Relaxed surfaces of Cu2HgSnS4 (I-4)

Miller indices refer to the conventional cell with roughly a = 5.5 Å, c = 11.0 Å. A slab's termination, or an adsorbate's site, needn't be the most stable one. Unless it was free, the lattice is the bulk crystal's, which may come from another functional.

A (101) slab (12 Cu, 6 Hg, 24 S and 6 Sn atoms), relaxed in r2SCAN+rVV10 with the first 22 atoms held:
48
Lattice="6.7726 0 0 -2.2911 10.0659 0 0 0 29.0792" pbc="T T F"
S 1.005 4.016 11.604
S 3.245 9.049 11.604
Cu 4.532 0.998 12.073
Cu 0 6.031 12.073
S 2.363 0.657 12.755
S 4.603 5.69 12.755
Cu 1.146 2.505 13.306
Cu 3.386 7.538 13.306
S 5.73 2.031 13.741
S 1.199 7.064 13.741
Sn 4.532 4.013 14.54
Sn 0 9.046 14.54
S 2.257 3.317 15.125
S 4.498 8.349 15.125
Hg 5.677 0.488 15.773
Hg 1.146 5.521 15.773
S 5.537 5.014 16.537
S 1.005 10.047 16.537
Cu 2.291 1.995 17.006
Cu 4.532 7.028 17.006
S 0.122 1.655 17.688
S 2.363 6.688 17.688
S 2.109 9.483 7.621
S -0.052 4.624 7.68
Cu 6.304 0.249 8.111
S 3.438 6.122 8.704
Cu 3.617 1.093 8.814
S 1.321 1.217 8.782
Cu -1.147 6.137 8.841
Sn -0.01 3.198 9.502
Sn 2.24 8.029 9.565
S 4.547 2.412 10.296
S -0.04 7.423 10.27
Hg 3.3 4.63 10.693
Hg -1.211 9.638 10.743
Cu 5.773 3.554 18.275
Cu 1.2 8.563 18.257
S -1.026 8.119 18.614
S 3.534 3.092 18.675
Sn 2.196 5.042 19.461
Sn 4.451 10.049 19.481
S 2.152 9.578 20.08
S 0.027 4.273 20.194
Hg -1.355 6.345 20.253
Hg 2.638 1.7 20.397
Cu 2.66 7.727 20.99
S 3.299 5.78 21.546
S 0.992 0.53 21.601

A (213) slab (12 Cu, 6 Hg, 24 S and 6 Sn atoms), relaxed in r2SCAN+rVV10 with the first 18 atoms held:
48
Lattice="6.7726 0 0 2.2407 12.1135 0 0 0 26.4574" pbc="T T F"
S 5.537 0.889 11.119
Cu 1.146 4.799 11.239
S 2.363 2.887 11.489
S 5.73 4.543 11.829
Sn 4.532 6.678 11.752
Hg 7.918 8.558 12.264
S 2.257 6.281 12.57
Cu 4.532 10.437 12.776
S 5.537 8.406 13.169
Cu 5.677 0.203 13.289
S 2.363 10.404 13.538
Sn 2.291 2.082 13.801
S 5.73 12.06 13.879
Hg 5.677 3.961 14.314
S 6.789 1.684 14.619
Cu 2.291 5.84 14.826
S 3.296 3.809 15.218
Cu 5.677 7.719 15.338
Sn 6.757 4.008 7.06
S 6.814 11.925 7.334
S 1.21 1.862 7.544
Cu 3.396 1.61 7.657
S 4.647 3.303 8.441
Hg 3.236 5.233 8.664
S 7.636 5.49 9.043
Cu 6.704 7.463 9.309
S 4.482 7.462 9.422
Sn 6.702 11.368 9.6
S 7.947 9.223 9.757
Cu 3.378 9.352 9.819
Hg 0.961 1.262 9.901
S 4.467 11.091 10.573
Cu 4.548 2.921 10.709
S 6.88 5.787 15.611
S 3.487 7.518 15.884
Sn 2.296 9.692 15.861
S 6.723 9.413 16.468
Hg 5.545 11.916 16.55
Cu 6.812 1.269 16.916
S 3.246 11.308 17.343
Cu 3.433 3.068 17.427
S 4.748 1.302 17.729
Sn 6.781 4.821 17.904
Cu 7.174 8.063 18.038
S 1.269 2.803 18.079
Hg 3.171 6.48 18.111
S 4.547 4.581 18.806
S 7.763 6.54 19.389

A (112) slab (8 Cu, 4 Hg, 16 S and 4 Sn atoms), relaxed in r2SCAN+rVV10 with the first 16 atoms held:
32
Lattice="6.7726 0 0 0 7.7912 0 0 0 24.7525" pbc="T T F"
Sn 4.532 0 10.327
Hg 1.146 1.948 10.327
Cu 4.532 3.896 10.327
Cu 1.146 5.843 10.327
S 5.73 5.752 10.963
S 2.363 4.064 11.07
S 5.537 2.04 11.239
S 2.257 7.623 11.22
Cu 2.291 0 13.513
Cu 5.677 1.948 13.513
Sn 2.291 3.896 13.513
Hg 5.677 5.843 13.513
S 3.49 1.856 14.15
S 0.122 0.169 14.257
S 0.016 3.727 14.407
S 3.296 5.935 14.426
Sn 6.768 3.919 6.549
Cu -0.001 0.092 7.749
Cu 3.355 1.922 7.74
S 1.17 1.953 7.715
Hg 3.26 5.57 7.718
S 4.546 0.052 7.862
S 4.688 3.649 8.033
S 0.887 5.875 8.011
Cu 3.452 5.814 16.732
Sn 0.1 7.776 16.738
Cu 0.061 3.946 16.751
Hg 3.518 2.07 16.927
S 4.727 4.141 17.389
S 1.277 5.769 17.402
S 4.578 7.634 17.505
S 1.052 2.046 17.582

A (102) slab (12 Cu, 6 Hg, 24 S and 6 Sn atoms), relaxed in r2SCAN+rVV10 with the first 16 atoms held:
48
Lattice="5.5092 0 0 0 15.6261 0 0 0 24.3073" pbc="T T F"
S 1.323 2.1 11.046
Sn 0 0.044 11.204
Cu 0 3.95 11.204
Cu 0 7.857 11.204
Hg 0 11.763 11.204
S 1.561 13.782 11.192
S 1.193 5.892 11.27
S 1.432 9.653 11.308
S 4.078 7.97 13
S 4.316 4.027 13.146
Hg 2.755 2.008 13.157
Sn 2.755 5.914 13.157
Cu 2.755 9.821 13.157
S 3.948 11.763 13.223
Cu 2.755 13.727 13.157
S 4.186 15.524 13.261
Sn 5.148 3.842 7.003
S 1.132 5.933 7.031
S 1.48 13.397 7.242
S 1.267 9.74 7.341
S 1.612 2.288 7.369
Hg 0.856 0.031 7.469
Cu 0.305 7.789 7.835
Cu 0.315 11.67 7.902
Hg 2.562 5.663 8.994
S 4.014 11.874 9.147
Cu 2.68 13.783 9.12
Sn 2.743 9.763 9.225
S 4.036 0.015 9.265
Cu 2.833 1.997 9.295
S 4.199 7.816 9.336
S 4.183 3.817 9.411
S 1.452 9.782 15.029
S 1.278 13.868 14.957
S 1.245 2.013 15.146
Cu 0.005 3.883 15.092
Sn 0.031 11.76 15.094
Cu 5.466 0.17 15.16
S 1.39 5.761 15.198
Hg 5.251 7.805 15.392
Cu 3.089 9.815 16.533
Cu 3.142 5.899 16.605
Hg 3.186 13.913 16.648
S 4.175 4.002 16.884
S 4.333 0.348 17.113
S 4.202 11.655 17.112
S 3.695 7.874 17.299
Sn 2.554 2.164 17.376

A (101) slab (6 Cu, 3 Hg, 12 S and 3 Sn atoms), relaxed in r2SCAN+rVV10 with the first 10 atoms held:
24
Lattice="5.5092 0 0 -2.7546 6.1871 0 0 0 28.6104" pbc="T T F"
S -1.323 5.471 11.604
Cu 2.755 3.734 12.073
S 3.948 1.891 12.755
Cu 2.755 0.028 13.306
S 1.323 4.409 13.741
Sn 0 2.508 14.54
S 1.561 0.713 15.125
Hg 2.755 4.988 15.773
S -1.323 3.019 16.537
Cu 2.755 1.282 17.006
S -1.194 4.311 7.524
Cu 2.79 5.707 8.037
Cu 3.114 2.891 8.712
S 3.977 0.776 8.769
Sn -0.039 4.985 9.571
S 1.532 3.193 10.199
Hg -0.006 1.24 10.886
S 1.208 5.624 17.667
Cu -0.065 3.818 18.291
S 1.245 1.95 18.602
Sn -2.745 6.179 19.523
S -1.203 4.453 20.121
Hg 3.053 2.26 20.258
S 4.369 0.63 21.483

A (123) slab (12 Cu, 6 Hg, 24 S and 6 Sn atoms), relaxed in r2SCAN+rVV10 with the first 18 atoms held:
48
Lattice="6.7726 0 0 -2.2407 12.1135 0 0 0 26.1913" pbc="T T F"
Hg 5.677 3.556 10.853
S -1.148 11.832 11.239
Cu 2.291 1.677 11.365
S 2.325 9.959 11.483
Cu 3.437 11.911 11.878
S -0.954 7.824 12.046
Sn 0.05 10.032 12.39
S 2.22 5.915 12.742
Hg 3.437 8.152 12.902
S 5.624 4.315 13.289
Cu 0.05 6.273 13.415
S 2.325 2.442 13.533
Cu 3.437 4.394 13.927
S 5.818 0.307 14.096
Sn 0.05 2.515 14.44
S -0.021 10.512 14.791
Hg 3.437 0.636 14.952
S 3.384 8.912 15.338
S 3.414 2.384 6.901
S 0.082 0.832 7.417
S 1.356 10.722 7.945
Cu 1.558 2.303 8.132
Cu 4.061 3.996 8.123
Sn 4.599 0.769 8.279
Hg -1.1 10.949 8.572
S 4.437 8.853 8.662
S 1.109 7.248 9.034
Cu 2.339 9.168 9.291
S 4.569 5.487 9.554
Cu -0.989 7.538 9.763
S 1.294 3.293 10.076
Sn 2.222 5.566 10.309
S 4.464 1.332 10.709
S 0.054 7.213 15.539
Cu 4.557 10.882 15.506
Cu 1.258 9.172 16.112
S 3.582 4.921 16.166
Hg 1.118 5.251 16.498
Sn 4.567 7.145 16.571
S 0.056 3.011 16.88
Cu 4.612 3.129 16.962
S 3.448 1.33 17.43
Cu 1.266 1.214 17.464
S 4.525 11.572 17.683
S 1.511 9.546 18.313
Hg -0.914 9.627 18.524
S 4.693 7.449 18.886
Sn 2.357 11.785 19.082

A (111) slab (12 Cu, 6 Hg, 24 S and 6 Sn atoms), relaxed in r2SCAN+rVV10 with the first 19 atoms held:
48
Lattice="7.7912 0 0 -3.8956 11.745 0 0 0 24.9451" pbc="T T F"
S 0.169 3.279 10.455
Cu 0 10.453 10.815
Sn 3.896 10.453 10.815
S 2.04 0.034 11.103
S 1.856 11.668 11.421
Cu -1.948 7.194 11.734
Hg 1.948 7.194 11.734
S -0.169 8.567 12.119
S 4.064 8.506 12.292
Cu 0 3.934 12.653
Sn 3.896 3.934 12.653
S 5.935 5.261 12.94
S 1.856 5.149 13.258
Hg 1.948 0.675 13.571
Cu 5.843 0.675 13.571
S -0.169 2.048 13.957
S 4.064 1.987 14.13
Sn 0 9.161 14.49
Cu 3.896 9.161 14.49
Sn 3.734 0.034 6.678
S 5.837 1.348 7.28
Cu -0.043 0.298 7.709
S 1.872 1.408 7.669
S 3.832 9.875 8.43
Sn -0.004 4.923 8.512
Cu 1.959 8.67 8.65
S 0.196 10.006 8.575
Hg -1.687 8.499 8.666
S 1.933 6.54 9.229
Cu 3.769 5.354 9.581
S -2.011 6.294 9.579
Hg 5.93 1.901 9.692
Cu 1.904 1.953 9.833
S 3.741 3.248 10.303
S 2.028 10.497 14.808
S -2.062 10.344 15.079
Cu 1.992 5.963 15.417
Hg 5.674 6.07 15.568
S 3.645 7.377 15.778
S 0.144 7.22 15.889
Sn 0.022 2.832 16.314
Cu 3.821 2.708 16.412
S 2.033 4.094 16.677
Cu -1.955 11.719 16.768
S 5.731 3.904 16.887
Hg 5.641 0.102 17.037
S 0.129 0.828 17.696
S 3.567 0.96 17.808

A (001) slab (6 Cu, 3 Hg, 12 S and 3 Sn atoms), relaxed in r2SCAN+rVV10 with the first 10 atoms held:
24
Lattice="5.5092 0 0 0 5.5092 0 0 0 30.9003" pbc="T T F"
Hg 2.755 0 12.68
Cu 0 2.755 12.68
S 1.323 1.561 14.103
S 4.186 3.948 14.103
Sn 0 0 15.45
Cu 2.755 2.755 15.45
S 3.948 1.323 16.797
S 1.561 4.186 16.797
Cu 2.755 0 18.22
Hg 0 2.755 18.22
Hg 0 2.755 8.072
S 1.613 1.112 8.406
S 3.896 4.397 8.406
Cu 0 0 9.764
Sn 2.755 2.755 10
S 4.391 1.378 11.225
S 1.118 4.131 11.225
S 1.421 1.207 19.596
S 4.088 4.302 19.596
Cu 0 0 21.029
Sn 2.755 2.755 21.033
S 4.067 1.215 22.365
S 1.442 4.294 22.365
Cu 0 2.755 22.472

A (110) slab (6 Cu, 3 Hg, 12 S and 3 Sn atoms), relaxed in r2SCAN+rVV10 with the first 8 atoms held:
24
Lattice="6.7726 0 0 -2.2911 6.3733 0 0 0 24.2794" pbc="T T F"
S 5.768 0.913 11.036
Hg 3.386 0 11.127
Cu -1.146 3.187 11.127
S 1.042 3.823 11.219
S 4.41 3.93 12.907
Sn 0 0 13.075
Cu 2.241 3.187 13.075
S 2.275 0.894 13.244
S 5.591 0.446 7.088
S 1.196 4.122 7.216
Hg -0.856 2.737 7.578
Cu 1.349 6.249 7.859
Cu 6.63 0.005 9.035
S 2.055 0.779 9.056
Sn 2.275 3.225 9.175
S 4.54 4.093 9.328
S 1.216 4.03 14.899
Cu 1.068 6.285 15.038
S 5.538 0.649 15.077
Hg 5.55 3.277 15.177
Cu -2.039 6.006 16.459
S 2.219 0.586 16.854
Sn 2.043 3.054 17.09
S 4.378 3.972 17.266

A (114) slab (10 Cu, 5 Hg, 20 S and 5 Sn atoms), relaxed in r2SCAN+rVV10 with the first 12 atoms held:
40
Lattice="7.7912 0 0 3.8956 9.5601 0 0 0 25.634" pbc="T T F"
S 2.04 4.128 11.526
S 5.752 3.854 11.722
Hg 5.843 6.403 11.655
Cu 9.739 6.403 11.655
Sn 3.896 0.036 12.784
Cu 7.791 0.036 12.784
S 3.727 7.303 12.762
S 7.96 7.153 12.868
S 5.935 0.954 13.784
Hg 1.948 3.228 13.913
Cu 5.843 3.228 13.913
S 1.856 0.679 13.979
Sn 3.707 6.361 7.763
S 3.65 3.897 8.212
Cu 5.76 3.926 8.204
S 7.88 3.873 8.172
Cu 7.52 5.984 8.82
S 5.753 7.254 9.217
S 9.525 6.903 9.405
Hg 9.738 9.269 9.834
Cu 5.93 9.317 9.916
Cu 3.937 3.399 10.393
S 3.767 1.001 10.504
Sn 7.804 3.226 10.494
S 7.962 0.767 10.595
Sn 3.734 6.433 15.034
S 4.073 3.987 15.136
S 7.636 4.086 15.065
Cu 7.851 6.391 15.059
S 5.885 7.422 15.942
Cu 2.02 0.166 16.21
Hg 5.734 0.15 16.338
S 9.622 7.097 16.303
S 7.972 0.722 17.364
S 3.702 0.935 17.39
Cu 3.825 3.143 17.352
Sn 8.018 3.122 17.369
Hg 5.893 5.755 17.607
S 2.096 4.134 18.363
S 5.892 3.651 18.592

A (105) slab (12 Cu, 6 Hg, 24 S and 6 Sn atoms), relaxed in r2SCAN+rVV10 with the first 20 atoms held:
48
Lattice="5.5092 0 0 -2.7546 14.8455 0 0 0 27.7964" pbc="T T F"
S 4.186 1.121 11.542
Sn 2.755 11.802 11.766
S 1.193 7.415 12.079
Hg 2.755 3.101 12.28
S -1.432 13.753 12.433
Cu 0 9.246 12.794
S 4.316 4.961 13.066
Cu 0 0.546 13.308
S 1.432 10.856 13.598
Sn 2.755 6.691 13.822
S 1.193 2.304 14.135
Hg 0 12.835 14.336
S -1.432 8.642 14.489
Cu 0 4.135 14.85
S 1.561 14.695 15.122
Cu 2.755 10.28 15.364
S 1.432 5.745 15.654
Sn 2.755 1.579 15.878
S -1.561 12.038 16.191
Hg 0 7.724 16.392
S 4.369 2.816 7.791
Cu 2.877 1.41 8.306
S 1.406 0.034 8.951
Cu 3.239 4.242 9.121
S -1.076 6.155 9.102
Sn 0.105 1.931 9.672
S 1.501 12.652 9.883
Cu 0.032 11.203 10.306
S 1.375 3.976 10.362
Hg 2.883 7.313 10.368
Cu 0.057 14.281 10.675
Cu -0.116 5.619 11.09
S -1.42 9.873 11.065
S 4.03 3.566 16.565
Cu 2.738 13.919 16.946
S 1.632 9.561 17.182
Cu 2.739 5.256 17.501
S 1.431 0.694 17.721
Sn 0.035 11.27 17.864
Hg 0.399 2.959 18.134
S 4.033 6.948 18.251
S 1.148 13.359 18.624
Cu 2.898 8.755 18.968
S 1.645 4.627 19.377
Hg 2.778 11.968 19.59
S -1.071 10.339 19.878
Sn 0.1 6.436 20.202
S 1.442 8.346 20.62

A (111) slab (12 Cu, 6 Hg, 24 S and 6 Sn atoms), relaxed in r2SCAN+rVV10 with the first 19 atoms held:
48
Lattice="7.7912 0 0 -3.8956 11.745 0 0 0 24.9922" pbc="T T F"
S -2.04 6.441 10.502
Cu 1.948 1.967 10.815
Hg 5.843 1.967 10.815
S 3.727 3.34 11.201
S 0.169 3.279 11.374
Cu 0 10.453 11.734
Sn 3.896 10.453 11.734
S 2.04 0.034 12.021
S 1.856 11.668 12.34
Cu -1.948 7.194 12.653
Hg 1.948 7.194 12.653
S -0.169 8.567 13.038
S 4.064 8.506 13.211
Cu 0 3.934 13.571
Sn 3.896 3.934 13.571
S 5.935 5.261 13.859
S 1.856 5.149 14.177
Hg 1.948 0.675 14.49
Cu 5.843 0.675 14.49
S 4.16 4.907 7.499
Sn -0.024 11.643 7.483
S -0.058 4.601 7.577
Hg 2.312 3.427 7.727
Cu 5.805 3.496 7.793
S 5.841 1.342 8.304
Cu -0.072 0.235 8.621
S 1.928 1.175 8.631
S 3.796 9.85 9.325
Hg -1.731 8.638 9.458
Cu 1.96 8.596 9.549
S 0.261 9.992 9.47
Cu 3.97 5.163 9.733
Sn 0.018 5.223 9.878
S 2.103 6.507 10.172
S -0.175 2.046 14.811
S 4.065 1.988 15.019
Sn 0.031 9.254 15.425
Cu 3.806 9.213 15.454
S 1.996 10.579 15.822
S -2.054 10.379 15.991
Cu 1.921 5.929 16.368
Hg 5.637 6.394 16.377
S 3.517 7.423 16.743
Cu 3.968 3.29 16.845
S 0.132 7.254 16.796
Sn 0.022 3.227 16.922
S 2.098 4.077 17.716
S 5.79 4.018 17.847
